Relaxed structures: I4/mcm BaTe2(112) on Fm-3m BaTe(100)

2 cells of BaTe2(112) on 6 of BaTe(100), with [11-1] along [001]; the film is strained by +3.6% and +3.3% in the plane and −2.1% along its normal. The learned potential PET-MAD placed the film on the substrate, for up to three pairs of terminations. DFT then relaxed up to 6 Å on each side of the interface, with the rest of the substrate held and the rest of the film rigid, and the same atoms of each slab alone.

The interface (64 Ba and 92 Te atoms), relaxed in r2SCAN+rVV10:
156
Lattice="4.9642 4.9642 0 -14.8927 14.8927 0 0 0 56" pbc="T T F"
Te 0.005 0.005 7.322
Te -4.959 4.969 7.322
Te 0.005 4.969 7.322
Te -9.924 9.933 7.322
Te -4.959 9.933 7.322
Te -9.924 14.898 7.322
Ba -2.476 2.485 7.402
Ba -7.44 7.449 7.402
Ba -2.476 7.449 7.402
Ba -12.404 12.414 7.402
Ba -7.44 12.414 7.402
Ba -12.404 17.378 7.402
Ba 0.007 0.006 10.803
Te -2.478 2.489 10.824
Te 2.486 2.489 10.824
Ba -4.958 4.97 10.803
Ba 0.007 4.97 10.803
Te -7.442 7.453 10.824
Te -2.478 7.453 10.824
Ba -9.922 9.934 10.803
Ba -4.958 9.934 10.803
Te -12.407 12.417 10.824
Te -7.442 12.417 10.824
Ba -9.922 14.898 10.803
Te 0 0 14.325
Ba -2.482 2.482 14.325
Ba 2.482 2.482 14.325
Te -4.964 4.964 14.325
Te 0 4.964 14.325
Ba -7.446 7.446 14.325
Ba -2.482 7.446 14.325
Te -9.928 9.928 14.325
Te -4.964 9.928 14.325
Ba -12.411 12.411 14.325
Ba -7.446 12.411 14.325
Te -9.928 14.893 14.325
Ba 0 0 17.835
Te -2.482 2.482 17.835
Te 2.482 2.482 17.835
Ba -4.964 4.964 17.835
Ba 0 4.964 17.835
Te -7.446 7.446 17.835
Te -2.482 7.446 17.835
Ba -9.928 9.928 17.835
Ba -4.964 9.928 17.835
Te -12.411 12.411 17.835
Te -7.446 12.411 17.835
Ba -9.928 14.893 17.835
Ba 2.541 2.541 21.349
Te -4.893 5.032 21.293
Ba 2.438 7.376 21.323
Ba -2.417 7.516 21.346
Te -9.859 10 21.293
Ba -7.374 12.476 21.346
Ba -7.516 17.331 21.323
Te 0.069 0.068 21.353
Te -0.078 4.903 21.379
Te -5.023 9.869 21.402
Ba -2.533 12.359 21.384
Te -9.988 14.814 21.378
Ba -4.742 5.21 24.657
Ba -9.679 10.153 24.658
Ba 0.227 0.225 24.834
Te 2.747 2.747 24.757
Te 2.241 7.161 24.804
Te -2.23 7.721 24.824
Te -7.169 12.663 24.824
Te -7.729 17.133 24.804
Ba -0.224 4.733 24.898
Ba -10.158 14.671 24.894
Ba -5.118 9.772 24.963
Te -2.685 12.208 25.02
Te -2.725 4.364 27.435
Te -10.532 12.174 27.432
Te 0.429 2.435 28.059
Te -4.955 7.951 28.146
Ba -1.663 9.571 28.103
Ba -5.323 13.222 28.096
Te -12.458 15.309 28.051
Ba 2.193 5.924 28.22
Te -6.938 9.935 28.153
Ba -8.966 17.075 28.229
Te -1.38 6.181 29.13
Te -8.708 13.501 29.134
Te 3.562 3.563 30.534
Te -3.871 11.022 30.515
Ba -0.031 3.757 31.39
Ba -3.714 7.46 31.425
Te -0.346 9.116 31.407
Ba -7.438 11.17 31.433
Te -5.779 14.531 31.394
Ba -11.131 14.867 31.383
Te 1.626 7.126 31.455
Te -7.752 16.519 31.468
Te -7.282 7.587 32.287
Te -14.728 15.033 32.287
Te -2.318 5.15 33.815
Te -9.764 12.596 33.815
Te 1.183 3.161 34.711
Ba 2.814 6.517 34.69
Te -4.265 8.671 34.689
Ba -0.922 10.266 34.708
Te -6.263 10.607 34.711
Ba -4.632 13.963 34.69
Te -11.712 16.117 34.689
Ba -8.368 17.712 34.708
Te -0.753 6.669 35.578
Te -8.199 14.116 35.578
Te 4.211 4.232 37.106
Te -3.236 11.678 37.106
Te -2.701 2.789 37.98
Ba 0.642 4.384 37.999
Te -4.699 4.725 38.001
Ba -3.068 8.081 37.981
Te -10.148 10.235 37.98
Ba -6.804 11.83 37.999
Te -12.145 12.172 38.001
Ba -10.514 15.527 37.981
Te -6.635 8.233 38.869
Te -14.082 15.68 38.869
Te -1.671 5.796 40.397
Te -9.118 13.242 40.397
Ba -1.504 2.199 41.272
Te 1.83 3.807 41.292
Ba -5.24 5.948 41.29
Te -3.619 9.317 41.27
Ba -8.95 9.645 41.272
Te -5.617 11.254 41.292
Ba -12.686 13.394 41.29
Te -11.066 16.764 41.27
Te -0.107 7.315 42.16
Te -7.553 14.762 42.16
Te 4.857 4.878 43.687
Te -2.589 12.325 43.687
Te -2.045 3.44 44.534
Te -4 5.422 44.548
Te -9.491 10.886 44.534
Te -11.447 12.868 44.548
Ba 1.301 5.031 44.597
Ba -2.411 8.759 44.585
Ba -6.145 12.477 44.597
Ba -9.857 16.206 44.585
Te -6.018 8.871 45.489
Te -13.465 16.318 45.489
Te -0.968 6.488 47.036
Te -8.415 13.934 47.036
Ba -0.959 2.833 47.742
Ba -4.621 6.49 47.75
Ba -8.405 10.28 47.742
Ba -12.067 13.936 47.75
Te 2.475 4.474 47.922
Te -2.994 9.927 47.906
Te -4.971 11.921 47.922
Te -10.44 17.373 47.906
Te 0.632 8.083 48.658
Te -6.814 15.529 48.658

The strained slab of I4/mcm BaTe2(112) alone (28 Ba and 56 Te atoms), relaxed in r2SCAN+rVV10:
84
Lattice="4.9642 4.9642 0 -14.8927 14.8927 0 0 0 34.56" pbc="T T F"
Te -3.08 4.373 6.666
Te -10.526 11.82 6.666
Te 0.563 2.545 7.383
Te -4.906 7.987 7.368
Te -6.883 9.992 7.383
Te -12.353 15.433 7.368
Ba 2.215 5.955 7.513
Ba -1.495 9.65 7.524
Ba -5.231 13.402 7.513
Ba -8.941 17.097 7.524
Te -1.434 5.997 8.234
Te -8.881 13.443 8.234
Te 3.575 3.586 9.799
Te -3.871 11.032 9.799
Ba -0.028 3.708 10.671
Te 1.576 7.042 10.727
Ba -3.73 7.426 10.661
Te -0.389 9.033 10.743
Ba -7.474 11.154 10.671
Te -5.87 14.488 10.727
Ba -11.177 14.872 10.661
Te -7.836 16.48 10.743
Te -7.283 7.584 11.579
Te -14.73 15.03 11.579
Te -2.319 5.146 13.107
Te -9.766 12.593 13.107
Te 1.182 3.158 14.002
Ba 2.813 6.513 13.982
Te -4.267 8.667 13.98
Ba -0.924 10.262 14
Te -6.265 10.604 14.002
Ba -4.634 13.96 13.982
Te -11.714 16.114 13.98
Ba -8.37 17.709 14
Te -0.755 6.666 14.87
Te -8.201 14.112 14.87
Te 4.209 4.228 16.397
Te -3.237 11.675 16.397
Te -2.703 2.785 17.271
Ba 0.64 4.38 17.291
Te -4.7 4.722 17.293
Ba -3.069 8.078 17.273
Te -10.149 10.232 17.271
Ba -6.806 11.827 17.291
Te -12.147 12.168 17.293
Ba -10.516 15.524 17.273
Te -6.637 8.23 18.16
Te -14.083 15.676 18.16
Te -1.673 5.793 19.688
Te -9.12 13.239 19.688
Ba -1.505 2.195 20.564
Te 1.828 3.804 20.584
Ba -5.242 5.944 20.581
Te -3.621 9.314 20.562
Ba -8.952 9.642 20.564
Te -5.618 11.25 20.584
Ba -12.688 13.391 20.581
Te -11.067 16.76 20.562
Te -0.109 7.312 21.451
Te -7.555 14.758 21.451
Te 4.855 4.875 22.979
Te -2.591 12.321 22.979
Te -2.047 3.436 23.826
Te -4.002 5.418 23.84
Te -9.493 10.883 23.826
Te -11.448 12.864 23.84
Ba 1.3 5.027 23.889
Ba -2.413 8.756 23.877
Ba -6.147 12.473 23.889
Ba -9.859 16.202 23.877
Te -6.02 8.868 24.781
Te -13.466 16.314 24.781
Te -0.97 6.484 26.328
Te -8.417 13.931 26.328
Ba -0.96 2.83 27.034
Ba -4.623 6.486 27.041
Ba -8.407 10.276 27.034
Ba -12.069 13.932 27.041
Te 2.474 4.471 27.214
Te -2.995 9.923 27.198
Te -4.973 11.917 27.214
Te -10.442 17.369 27.198
Te 0.631 8.079 27.95
Te -6.816 15.525 27.95
